Relaxed structures from a DFT study of Ga on Al's site at the threading edge (a-type) dislocation in AlN (P63mc)

They can include metastable forms and reference structures, such as a clean host or a free molecule. Learned potentials proposed many of the starting structures, and made any amorphous part.

The defect in the dipole's cell (Al339GaN340, charge -1, net moment 1 μB), relaxed in r2SCAN:
680
Lattice="26.4386 0 -0.0002 1.6211 26.9622 -0.0001 0 0 9.9566" pbc="T T T"
Ga 20.037 21.855 0.066
N 8.999 9.065 1.824
N 22.243 16.192 1.827
N 23.63 18.949 1.831
N 22.153 0.146 1.9
N 18.883 0.204 1.903
N 25.451 0.238 1.898
N 2.34 0.411 1.897
N 15.55 0.404 1.9
N 5.662 0.59 1.899
N 12.235 0.594 1.901
N 8.95 0.677 1.901
N 20.545 2.825 1.897
N 23.776 2.822 1.896
N 0.607 2.919 1.897
N 17.297 2.92 1.9
N 3.924 3.089 1.899
N 13.988 3.107 1.901
N 7.284 3.303 1.902
N 10.634 3.32 1.904
N 18.993 5.531 1.895
N 22.171 5.479 1.893
N 25.356 5.509 1.894
N 2.141 5.627 1.899
N 15.786 5.663 1.901
N 5.433 5.843 1.907
N 12.498 5.889 1.91
N 8.982 6.254 1.935
N 20.659 8.195 1.885
N 23.722 8.174 1.884
N 17.621 8.31 1.886
N 26.779 8.253 1.885
N 3.345 8.437 1.883
N 14.641 8.502 1.884
N 6.23 8.725 1.86
N 11.776 8.782 1.859
N 22.205 10.879 1.874
N 25.195 10.913 1.875
N 19.228 10.98 1.877
N 1.706 11.09 1.878
N 16.299 11.187 1.881
N 4.61 11.346 1.875
N 13.395 11.41 1.874
N 7.5 11.612 1.861
N 10.495 11.633 1.861
N 20.744 13.626 1.865
N 23.7 13.563 1.86
N 26.622 13.739 1.871
N 17.848 13.882 1.879
N 3.084 13.997 1.877
N 14.927 14.077 1.877
N 6.006 14.223 1.873
N 8.999 14.31 1.872
N 11.995 14.258 1.873
N 25.125 16.357 1.854
N 19.4 16.576 1.878
N 1.56 16.654 1.875
N 16.46 16.755 1.876
N 4.495 16.863 1.877
N 13.507 16.912 1.878
N 7.487 16.977 1.878
N 10.506 16.992 1.878
N 21.076 19.234 1.872
N 26.392 19.297 1.864
N 18.083 19.418 1.872
N 2.894 19.497 1.876
N 5.918 19.623 1.881
N 15.089 19.563 1.881
N 8.981 19.678 1.883
N 12.047 19.657 1.883
N 24.055 21.765 1.902
N 27.384 22.029 1.892
N 4.175 22.203 1.89
N 16.839 22.16 1.893
N 7.364 22.309 1.89
N 10.531 22.338 1.89
N 13.684 22.287 1.891
N 22.12 24.414 1.908
N 25.484 24.503 1.901
N 2.393 24.705 1.895
N 18.716 24.68 1.897
N 5.687 24.875 1.894
N 15.418 24.858 1.897
N 8.94 24.973 1.895
N 12.17 24.969 1.896
N 19.998 21.989 1.969
Al 22.246 17.913 2.435
Al 22.647 20.462 2.43
Al 18.907 2.01 2.476
Al 22.156 1.954 2.475
Al 25.426 2.036 2.476
Al 2.296 2.201 2.477
Al 15.607 2.195 2.478
Al 5.633 2.39 2.478
Al 12.28 2.396 2.478
Al 8.961 2.489 2.478
Al 20.57 4.623 2.478
Al 23.766 4.619 2.478
Al 0.551 4.711 2.48
Al 17.363 4.718 2.48
Al 3.823 4.875 2.483
Al 14.101 4.896 2.483
Al 7.175 5.088 2.506
Al 10.739 5.113 2.5
Al 19.104 7.328 2.482
Al 22.184 7.274 2.481
Al 25.275 7.303 2.482
Al 1.909 7.417 2.485
Al 16.057 7.457 2.485
Al 4.916 7.609 2.488
Al 13.077 7.654 2.487
Al 7.758 7.917 2.491
Al 10.269 7.957 2.498
Al 20.69 9.988 2.479
Al 23.709 9.964 2.479
Al 26.719 10.046 2.481
Al 17.703 10.109 2.481
Al 3.24 10.234 2.481
Al 14.769 10.306 2.48
Al 6.143 10.504 2.477
Al 11.871 10.555 2.478
Al 9.004 10.763 2.476
Al 22.206 12.66 2.473
Al 25.201 12.693 2.475
Al 19.233 12.771 2.476
Al 1.704 12.883 2.477
Al 16.327 12.995 2.477
Al 4.611 13.137 2.478
Al 13.41 13.199 2.478
Al 7.523 13.364 2.481
Al 10.487 13.384 2.481
Al 23.716 15.323 2.465
Al 20.729 15.4 2.468
Al 26.636 15.523 2.472
Al 17.873 15.696 2.472
Al 3.087 15.793 2.476
Al 14.943 15.874 2.476
Al 6.019 15.998 2.48
Al 11.99 16.033 2.48
Al 9.001 16.081 2.48
Al 25.092 18.126 2.458
Al 19.525 18.415 2.455
Al 1.482 18.451 2.473
Al 4.438 18.649 2.477
Al 16.553 18.554 2.471
Al 13.549 18.699 2.476
Al 7.463 18.759 2.478
Al 10.511 18.774 2.478
Al 25.834 21.028 2.452
Al 18.403 21.196 2.453
Al 2.616 21.267 2.466
Al 15.235 21.35 2.468
Al 5.799 21.405 2.472
Al 12.098 21.444 2.475
Al 8.957 21.463 2.475
Al 23.828 23.571 2.461
Al 20.34 23.701 2.457
Al 27.21 23.806 2.467
Al 17.027 23.939 2.464
Al 4.079 23.986 2.471
Al 7.334 24.097 2.473
Al 10.554 24.128 2.475
Al 13.771 24.075 2.473
Al 22.129 26.246 2.469
Al 25.438 26.31 2.471
Al 2.333 26.493 2.473
Al 18.794 26.456 2.468
Al 15.479 26.648 2.474
Al 5.655 26.666 2.474
Al 8.942 26.771 2.475
Al 12.199 26.766 2.475
N 7.724 7.835 4.346
N 10.297 7.858 4.348
N 9.006 10.733 4.333
N 23.728 15.292 4.34
N 20.71 15.36 4.347
N 22.233 17.854 4.3
N 25.094 18.099 4.326
N 18.904 2.038 4.389
N 22.158 1.978 4.387
N 25.43 2.063 4.386
N 2.3 2.232 4.387
N 15.603 2.227 4.389
N 5.639 2.419 4.392
N 12.275 2.424 4.394
N 8.961 2.513 4.393
N 20.572 4.637 4.383
N 23.768 4.634 4.382
N 0.55 4.729 4.383
N 17.366 4.733 4.386
N 3.821 4.898 4.388
N 14.105 4.917 4.391
N 7.197 5.125 4.396
N 10.727 5.142 4.398
N 19.109 7.324 4.374
N 22.185 7.274 4.374
N 25.272 7.303 4.374
N 1.898 7.411 4.372
N 16.072 7.445 4.373
N 4.887 7.586 4.366
N 13.11 7.626 4.367
N 20.686 9.975 4.368
N 23.711 9.954 4.367
N 26.726 10.031 4.367
N 17.696 10.089 4.369
N 3.248 10.214 4.368
N 14.764 10.283 4.37
N 6.149 10.476 4.359
N 11.868 10.524 4.358
N 22.204 12.64 4.358
N 19.215 12.743 4.362
N 25.215 12.672 4.359
N 1.722 12.861 4.365
N 16.312 12.968 4.369
N 4.628 13.114 4.365
N 13.396 13.175 4.366
N 7.533 13.343 4.356
N 10.48 13.363 4.356
N 26.652 15.5 4.356
N 17.858 15.665 4.364
N 3.102 15.771 4.366
N 14.929 15.851 4.368
N 6.029 15.982 4.365
N 11.981 16.017 4.366
N 9.002 16.068 4.364
N 1.48 18.43 4.363
N 19.504 18.371 4.357
N 16.545 18.535 4.367
N 4.439 18.639 4.37
N 13.543 18.689 4.372
N 7.463 18.753 4.371
N 10.508 18.768 4.372
N 22.646 20.531 4.369
N 25.825 21.037 4.383
N 18.363 21.187 4.369
N 2.61 21.274 4.381
N 5.796 21.413 4.38
N 12.096 21.448 4.379
N 15.229 21.35 4.376
N 8.955 21.47 4.379
N 23.828 23.603 4.392
N 20.347 23.782 4.383
N 27.21 23.834 4.384
N 4.08 24.009 4.384
N 17.021 23.968 4.386
N 7.335 24.116 4.383
N 10.554 24.144 4.383
N 13.768 24.092 4.385
N 22.129 26.279 4.393
N 25.442 26.341 4.388
N 2.337 26.525 4.386
N 18.79 26.503 4.386
N 5.659 26.695 4.387
N 15.473 26.679 4.389
N 8.944 26.795 4.388
N 12.197 26.79 4.388
Al 5.423 5.851 4.944
Al 12.516 5.895 4.942
Al 8.993 6.31 4.865
Al 9.002 9.006 4.946
Al 23.576 18.917 4.925
Al 24.029 21.767 4.944
Al 18.879 0.227 4.963
Al 22.151 0.166 4.962
Al 25.451 0.263 4.962
Al 2.341 0.439 4.964
Al 15.55 0.429 4.967
Al 5.664 0.614 4.963
Al 12.237 0.613 4.964
Al 8.953 0.694 4.963
Al 20.544 2.84 4.964
Al 23.776 2.84 4.964
Al 0.607 2.942 4.963
Al 17.296 2.939 4.963
Al 3.923 3.115 4.962
Al 13.991 3.129 4.963
Al 7.286 3.33 4.956
Al 10.636 3.341 4.957
Al 18.998 5.539 4.963
Al 22.171 5.487 4.964
Al 25.352 5.52 4.963
Al 2.131 5.639 4.96
Al 15.798 5.67 4.959
Al 20.66 8.193 4.967
Al 23.721 8.174 4.967
Al 26.776 8.25 4.967
Al 17.625 8.301 4.967
Al 3.34 8.425 4.968
Al 14.65 8.486 4.968
Al 6.233 8.694 4.959
Al 11.773 8.744 4.96
Al 22.203 10.871 4.967
Al 25.2 10.904 4.968
Al 19.221 10.967 4.968
Al 1.715 11.075 4.967
Al 16.292 11.169 4.966
Al 4.622 11.326 4.966
Al 13.386 11.387 4.967
Al 7.514 11.584 4.965
Al 10.487 11.605 4.965
Al 20.733 13.61 4.965
Al 23.703 13.551 4.965
Al 26.633 13.725 4.964
Al 17.838 13.864 4.962
Al 3.099 13.978 4.965
Al 14.917 14.058 4.967
Al 6.021 14.204 4.967
Al 11.986 14.239 4.968
Al 9.001 14.296 4.967
Al 22.236 16.176 4.957
Al 25.121 16.345 4.958
Al 1.565 16.635 4.963
Al 19.396 16.552 4.955
Al 16.459 16.74 4.966
Al 4.501 16.848 4.968
Al 13.504 16.899 4.969
Al 7.491 16.968 4.969
Al 10.505 16.983 4.969
Al 21.098 19.14 4.983
Al 26.353 19.273 4.965
Al 18.104 19.401 4.973
Al 2.875 19.485 4.97
Al 5.911 19.62 4.97
Al 15.099 19.554 4.97
Al 8.981 19.677 4.969
Al 12.052 19.653 4.969
Al 27.366 22.039 4.958
Al 19.851 22.111 5.027
Al 4.166 22.215 4.965
Al 16.84 22.17 4.97
Al 7.363 22.319 4.967
Al 10.535 22.345 4.967
Al 13.694 22.291 4.968
Al 22.112 24.441 4.967
Al 25.476 24.525 4.96
Al 2.387 24.729 4.963
Al 18.71 24.719 4.979
Al 5.687 24.896 4.965
Al 15.423 24.875 4.967
Al 8.943 24.989 4.965
Al 12.175 24.982 4.965
N 6.23 8.725 6.839
N 11.776 8.782 6.837
N 8.999 9.065 6.803
N 7.5 11.612 6.839
N 10.495 11.633 6.839
N 20.744 13.626 6.843
N 23.699 13.564 6.84
N 26.622 13.738 6.849
N 8.999 14.31 6.85
N 22.241 16.196 6.813
N 25.125 16.357 6.832
N 19.398 16.574 6.849
N 23.63 18.933 6.78
N 26.391 19.297 6.846
N 18.08 19.412 6.845
N 19.953 22.003 6.805
N 22.152 0.143 6.879
N 18.882 0.202 6.88
N 25.451 0.238 6.876
N 2.341 0.411 6.875
N 15.551 0.404 6.88
N 5.662 0.591 6.877
N 12.235 0.594 6.879
N 8.95 0.677 6.879
N 20.544 2.824 6.875
N 23.776 2.821 6.875
N 0.607 2.919 6.876
N 17.297 2.92 6.878
N 3.924 3.089 6.877
N 13.988 3.107 6.88
N 7.284 3.303 6.88
N 10.634 3.32 6.882
N 18.993 5.531 6.874
N 22.17 5.478 6.871
N 25.355 5.508 6.872
N 2.141 5.627 6.877
N 15.786 5.663 6.88
N 5.433 5.843 6.885
N 12.498 5.889 6.888
N 8.982 6.254 6.913
N 20.659 8.195 6.863
N 23.722 8.174 6.863
N 17.621 8.31 6.865
N 26.779 8.253 6.863
N 3.345 8.437 6.861
N 14.642 8.502 6.862
N 22.205 10.88 6.853
N 25.194 10.913 6.853
N 19.229 10.98 6.856
N 1.706 11.09 6.856
N 16.299 11.187 6.859
N 4.61 11.346 6.853
N 13.395 11.41 6.853
N 17.848 13.882 6.856
N 3.084 13.997 6.855
N 14.926 14.077 6.855
N 6.006 14.223 6.852
N 11.995 14.258 6.852
N 1.56 16.654 6.853
N 16.459 16.755 6.854
N 4.495 16.863 6.855
N 13.507 16.912 6.856
N 7.487 16.977 6.856
N 10.506 16.992 6.856
N 21.066 19.232 6.853
N 2.894 19.497 6.855
N 5.918 19.623 6.859
N 15.088 19.563 6.859
N 8.981 19.678 6.861
N 12.047 19.657 6.861
N 24.072 21.768 6.858
N 27.389 22.03 6.863
N 4.176 22.203 6.866
N 16.831 22.161 6.858
N 7.365 22.309 6.868
N 10.53 22.338 6.868
N 13.684 22.287 6.867
N 22.12 24.405 6.886
N 25.486 24.503 6.878
N 2.394 24.706 6.872
N 18.711 24.681 6.883
N 5.688 24.875 6.872
N 15.415 24.858 6.874
N 8.94 24.974 6.873
N 12.17 24.969 6.874
Al 23.716 15.325 7.447
Al 20.727 15.4 7.449
Al 22.243 17.918 7.433
Al 25.09 18.124 7.44
Al 22.735 20.458 7.428
Al 25.851 21.033 7.432
Al 18.394 21.192 7.436
Al 2.619 21.268 7.443
Al 23.836 23.569 7.443
Al 27.213 23.807 7.445
Al 17.02 23.936 7.449
Al 4.08 23.986 7.449
Al 25.438 26.309 7.449
Al 18.907 2.009 7.455
Al 22.155 1.952 7.454
Al 25.426 2.036 7.454
Al 2.296 2.201 7.455
Al 15.607 2.194 7.458
Al 5.633 2.39 7.456
Al 12.28 2.396 7.457
Al 8.961 2.489 7.456
Al 20.57 4.622 7.457
Al 23.766 4.619 7.457
Al 0.551 4.711 7.458
Al 17.364 4.717 7.459
Al 3.823 4.875 7.461
Al 14.102 4.896 7.462
Al 7.176 5.088 7.484
Al 10.74 5.113 7.479
Al 19.104 7.328 7.461
Al 22.184 7.274 7.459
Al 25.275 7.303 7.46
Al 1.909 7.417 7.463
Al 16.057 7.457 7.463
Al 4.916 7.609 7.466
Al 13.077 7.653 7.466
Al 7.758 7.917 7.47
Al 10.269 7.957 7.476
Al 20.69 9.988 7.458
Al 23.708 9.964 7.457
Al 26.719 10.046 7.459
Al 17.703 10.11 7.46
Al 3.24 10.234 7.459
Al 14.769 10.306 7.458
Al 6.143 10.504 7.455
Al 11.871 10.555 7.456
Al 9.004 10.763 7.454
Al 22.206 12.66 7.452
Al 25.201 12.694 7.454
Al 19.232 12.771 7.455
Al 1.703 12.883 7.455
Al 16.327 12.994 7.455
Al 4.611 13.137 7.456
Al 13.409 13.199 7.456
Al 7.523 13.364 7.459
Al 10.487 13.384 7.459
Al 26.636 15.522 7.45
Al 17.872 15.695 7.452
Al 3.087 15.793 7.455
Al 14.942 15.873 7.455
Al 6.019 15.998 7.458
Al 11.99 16.033 7.458
Al 9.001 16.081 7.459
Al 1.482 18.45 7.453
Al 19.512 18.407 7.455
Al 4.438 18.649 7.455
Al 16.549 18.553 7.454
Al 13.548 18.699 7.456
Al 7.463 18.758 7.456
Al 10.511 18.774 7.456
Al 5.8 21.405 7.45
Al 12.097 21.444 7.453
Al 15.233 21.35 7.452
Al 8.957 21.463 7.453
Al 20.342 23.669 7.454
Al 7.335 24.097 7.452
Al 10.554 24.128 7.453
Al 13.769 24.074 7.452
Al 22.126 26.24 7.451
Al 2.333 26.493 7.451
Al 18.795 26.453 7.461
Al 15.478 26.648 7.454
Al 5.655 26.666 7.452
Al 8.942 26.771 7.453
Al 12.199 26.766 7.453
N 4.887 7.586 9.344
N 13.11 7.625 9.346
N 7.724 7.835 9.324
N 10.297 7.858 9.326
N 20.687 9.975 9.346
N 23.711 9.955 9.345
N 26.725 10.033 9.346
N 17.696 10.089 9.348
N 3.248 10.214 9.346
N 14.764 10.282 9.348
N 6.149 10.476 9.337
N 11.867 10.523 9.336
N 9.006 10.733 9.311
N 22.203 12.642 9.336
N 19.216 12.743 9.341
N 25.212 12.677 9.337
N 1.721 12.861 9.343
N 16.311 12.966 9.347
N 4.627 13.114 9.344
N 13.395 13.173 9.344
N 7.533 13.343 9.334
N 10.48 13.362 9.334
N 23.718 15.305 9.319
N 20.706 15.364 9.325
N 26.651 15.499 9.334
N 17.855 15.659 9.344
N 3.101 15.77 9.344
N 14.926 15.848 9.346
N 6.028 15.982 9.343
N 11.98 16.016 9.344
N 9.001 16.068 9.343
N 22.196 17.898 9.291
N 25.089 18.097 9.309
N 1.482 18.429 9.341
N 19.477 18.351 9.339
N 16.526 18.526 9.347
N 4.44 18.638 9.348
N 7.462 18.753 9.35
N 22.814 20.526 9.319
N 18.272 21.169 9.325
N 18.903 2.031 9.367
N 22.157 1.976 9.366
N 25.43 2.064 9.364
N 2.3 2.233 9.365
N 15.606 2.219 9.369
N 5.639 2.42 9.37
N 12.275 2.423 9.372
N 8.961 2.513 9.372
N 20.571 4.635 9.361
N 23.767 4.634 9.361
N 0.55 4.73 9.362
N 17.366 4.731 9.364
N 3.821 4.898 9.366
N 14.106 4.915 9.369
N 7.197 5.125 9.374
N 10.728 5.142 9.376
N 19.109 7.324 9.353
N 22.185 7.274 9.352
N 25.272 7.304 9.352
N 1.898 7.412 9.35
N 16.072 7.444 9.352
N 13.536 18.688 9.35
N 10.506 18.768 9.35
N 25.869 21.048 9.362
N 2.621 21.276 9.359
N 5.798 21.413 9.358
N 12.089 21.449 9.357
N 15.21 21.354 9.359
N 8.953 21.47 9.357
N 23.848 23.601 9.372
N 20.367 23.737 9.366
N 27.218 23.838 9.363
N 4.082 24.01 9.362
N 17.013 23.965 9.366
N 7.336 24.117 9.362
N 10.552 24.145 9.362
N 13.764 24.094 9.363
N 22.13 26.271 9.372
N 25.445 26.343 9.366
N 2.339 26.528 9.364
N 18.796 26.476 9.372
N 5.66 26.696 9.365
N 15.472 26.678 9.368
N 8.944 26.795 9.366
N 12.196 26.79 9.367
Al 8.993 6.31 9.843
Al 18.878 0.216 9.941
Al 22.151 0.162 9.939
Al 25.452 0.264 9.94
Al 2.341 0.441 9.942
Al 15.557 0.415 9.944
Al 5.664 0.614 9.942
Al 12.238 0.612 9.942
Al 8.953 0.695 9.941
Al 20.543 2.837 9.942
Al 23.776 2.839 9.941
Al 0.607 2.943 9.941
Al 17.297 2.935 9.942
Al 3.923 3.116 9.94
Al 13.993 3.125 9.941
Al 7.286 3.331 9.934
Al 10.637 3.34 9.935
Al 18.998 5.538 9.942
Al 22.17 5.487 9.942
Al 25.352 5.52 9.941
Al 2.131 5.64 9.938
Al 15.799 5.669 9.937
Al 5.423 5.852 9.922
Al 12.517 5.894 9.92
Al 20.66 8.193 9.945
Al 23.721 8.174 9.945
Al 17.625 8.301 9.946
Al 26.776 8.251 9.945
Al 3.34 8.425 9.946
Al 14.65 8.485 9.946
Al 6.233 8.694 9.937
Al 11.773 8.743 9.938
Al 9.002 9.006 9.924
Al 22.203 10.873 9.945
Al 25.198 10.907 9.946
Al 19.221 10.968 9.946
Al 1.715 11.075 9.946
Al 16.291 11.168 9.945
Al 4.622 11.325 9.944
Al 13.386 11.386 9.945
Al 7.514 11.584 9.943
Al 10.487 11.605 9.943
Al 20.733 13.614 9.943
Al 23.699 13.559 9.942
Al 26.632 13.725 9.943
Al 17.837 13.862 9.941
Al 3.098 13.978 9.944
Al 14.916 14.057 9.945
Al 6.021 14.204 9.946
Al 11.985 14.239 9.946
Al 9.001 14.296 9.945
Al 22.223 16.205 9.927
Al 25.121 16.346 9.937
Al 1.564 16.635 9.942
Al 19.393 16.557 9.935
Al 16.456 16.736 9.944
Al 4.501 16.848 9.947
Al 13.503 16.898 9.947
Al 7.49 16.967 9.947
Al 10.505 16.983 9.947
Al 23.57 18.916 9.925
Al 21.05 19.28 9.921
Al 26.354 19.276 9.939
Al 18.087 19.401 9.94
Al 2.877 19.486 9.948
Al 5.912 19.62 9.948
Al 15.092 19.556 9.946
Al 8.98 19.677 9.948
Al 12.048 19.654 9.948
Al 24.084 21.766 9.933
Al 27.384 22.043 9.942
Al 4.171 22.216 9.944
Al 16.835 22.168 9.95
Al 7.363 22.32 9.945
Al 10.532 22.346 9.946
Al 13.686 22.293 9.947
Al 22.111 24.421 9.939
Al 25.482 24.528 9.939
Al 2.39 24.733 9.942
Al 18.735 24.658 9.946
Al 5.688 24.897 9.943
Al 15.424 24.873 9.944
Al 8.942 24.99 9.944
Al 12.174 24.983 9.944
